Relaxed surfaces of Ni2TiGe (Fm-3m)

Miller indices refer to the conventional cell with roughly a = 5.8 Å. A slab's termination, or an adsorbate's site, needn't be the most stable one. Unless it was free, the lattice is the bulk crystal's, which may come from another functional.

A (110) slab (5 Ge, 10 Ni and 5 Ti atoms), relaxed in RPBE:
20
Lattice="4.1976 0 0 0 5.9363 0 0 0 23.0952" pbc="T T F"
Ti 0 0 7.309
Ge 0 2.968 7.328
Ni 2.099 1.472 7.46
Ni 2.099 4.465 7.46
Ni 0 1.425 9.407
Ni 0 4.511 9.407
Ge 2.099 0 9.452
Ti 2.099 2.968 9.457
Ti 0 0 11.548
Ni 2.099 1.465 11.548
Ge 0 2.968 11.548
Ni 2.099 4.471 11.548
Ge 2.099 0 13.644
Ti 2.099 2.968 13.639
Ni 0 1.425 13.688
Ni 0 4.511 13.688
Ni 2.099 1.472 15.635
Ni 2.099 4.465 15.635
Ti 0 0 15.786
Ge 0 2.968 15.768

A (110) slab with H added as an adsorbate (10 Ge, 1 H, 20 Ni and 10 Ti atoms), relaxed in RPBE with the first 24 atoms held:
41
Lattice="4.1976 5.9363 0 -4.1976 5.9363 0 0 0 23.0952" pbc="T T F"
Ti 0 0 6.059
Ge 0 2.968 6.078
Ti 0 5.936 6.059
Ge 0 8.905 6.078
Ni -2.099 4.465 6.21
Ni 2.099 4.465 6.21
Ni -2.099 7.408 6.21
Ni 2.099 7.408 6.21
Ni 0 1.425 8.157
Ti -2.099 2.968 8.207
Ti 2.099 2.968 8.207
Ni 0 4.511 8.157
Ge -2.099 5.936 8.202
Ge 2.099 5.936 8.202
Ni 0 7.362 8.157
Ni 0 10.447 8.157
Ti 0 0 10.298
Ge 0 2.968 10.298
Ni -2.099 4.471 10.298
Ni 2.099 4.471 10.298
Ti 0 5.936 10.298
Ni -2.099 7.402 10.298
Ni 2.099 7.402 10.298
Ge 0 8.905 10.298
Ti 2.099 2.976 12.399
Ge -2.099 5.936 12.36
Ge 2.099 5.936 12.379
Ti 2.099 8.896 12.399
Ni 0.011 1.408 12.47
Ni -0.011 4.528 12.47
Ni -0.011 7.344 12.47
Ni 0.011 10.465 12.47
Ni -2.099 4.442 14.394
Ni 2.099 4.518 14.387
Ni -2.099 7.431 14.394
Ni 2.099 7.354 14.387
Ge 0 2.968 14.51
Ge 0 8.905 14.51
Ti -4.189 5.936 14.561
Ti -0.009 5.936 14.561
H -2.099 5.936 15.393

A (110) slab (10 Ge, 20 Ni and 10 Ti atoms), relaxed in RPBE with the first 24 atoms held:
40
Lattice="4.1976 5.9363 0 -4.1976 5.9363 0 0 0 23.0952" pbc="T T F"
Ti 0 0 6.059
Ge 0 2.968 6.078
Ti 0 5.936 6.059
Ge 0 8.905 6.078
Ni -2.099 4.465 6.21
Ni 2.099 4.465 6.21
Ni -2.099 7.408 6.21
Ni 2.099 7.408 6.21
Ni 0 1.425 8.157
Ti -2.099 2.968 8.207
Ti 2.099 2.968 8.207
Ni 0 4.511 8.157
Ge -2.099 5.936 8.202
Ge 2.099 5.936 8.202
Ni 0 7.362 8.157
Ni 0 10.447 8.157
Ti 0 0 10.298
Ge 0 2.968 10.298
Ni -2.099 4.471 10.298
Ni 2.099 4.471 10.298
Ti 0 5.936 10.298
Ni -2.099 7.402 10.298
Ni 2.099 7.402 10.298
Ge 0 8.905 10.298
Ni 0.002 1.427 12.436
Ti 2.099 2.971 12.392
Ni -0.002 4.509 12.436
Ge -2.099 5.936 12.401
Ge 2.099 5.936 12.391
Ni -0.002 7.364 12.436
Ti 2.099 8.902 12.392
Ni 0.002 10.445 12.436
Ni -2.099 4.453 14.391
Ni 2.099 4.477 14.387
Ni -2.099 7.419 14.391
Ni 2.099 7.396 14.387
Ge 0 2.968 14.518
Ti -4.193 5.936 14.533
Ti -0.004 5.936 14.533
Ge 0 8.905 14.518

A (110) slab with N added as an adsorbate (10 Ge, 1 N, 20 Ni and 10 Ti atoms), relaxed in RPBE with the first 24 atoms held:
41
Lattice="4.1976 5.9363 0 -4.1976 5.9363 0 0 0 23.0952" pbc="T T F"
Ti 0 0 6.059
Ge 0 2.968 6.078
Ti 0 5.936 6.059
Ge 0 8.905 6.078
Ni -2.099 4.465 6.21
Ni 2.099 4.465 6.21
Ni -2.099 7.408 6.21
Ni 2.099 7.408 6.21
Ni 0 1.425 8.157
Ti -2.099 2.968 8.207
Ti 2.099 2.968 8.207
Ni 0 4.511 8.157
Ge -2.099 5.936 8.202
Ge 2.099 5.936 8.202
Ni 0 7.362 8.157
Ni 0 10.447 8.157
Ti 0 0 10.298
Ge 0 2.968 10.298
Ni -2.099 4.471 10.298
Ni 2.099 4.471 10.298
Ti 0 5.936 10.298
Ni -2.099 7.402 10.298
Ni 2.099 7.402 10.298
Ge 0 8.905 10.298
Ge -2.099 5.946 12.286
Ni -0.015 1.462 12.352
Ge 2.098 5.936 12.414
Ni 0.014 7.398 12.352
Ti 2.098 8.899 12.377
Ni -0.012 4.569 12.491
Ni 0.011 10.505 12.491
Ti -2.099 8.864 12.592
Ni -2.099 4.361 14.339
Ni 2.101 4.675 14.442
Ni 2.098 7.443 14.369
Ge -0.06 3.044 14.508
Ge 0.059 8.98 14.508
Ti -3.916 6.181 14.599
Ti -0.283 6.181 14.599
Ni -2.099 8.099 14.989
N -2.099 6.194 15.301
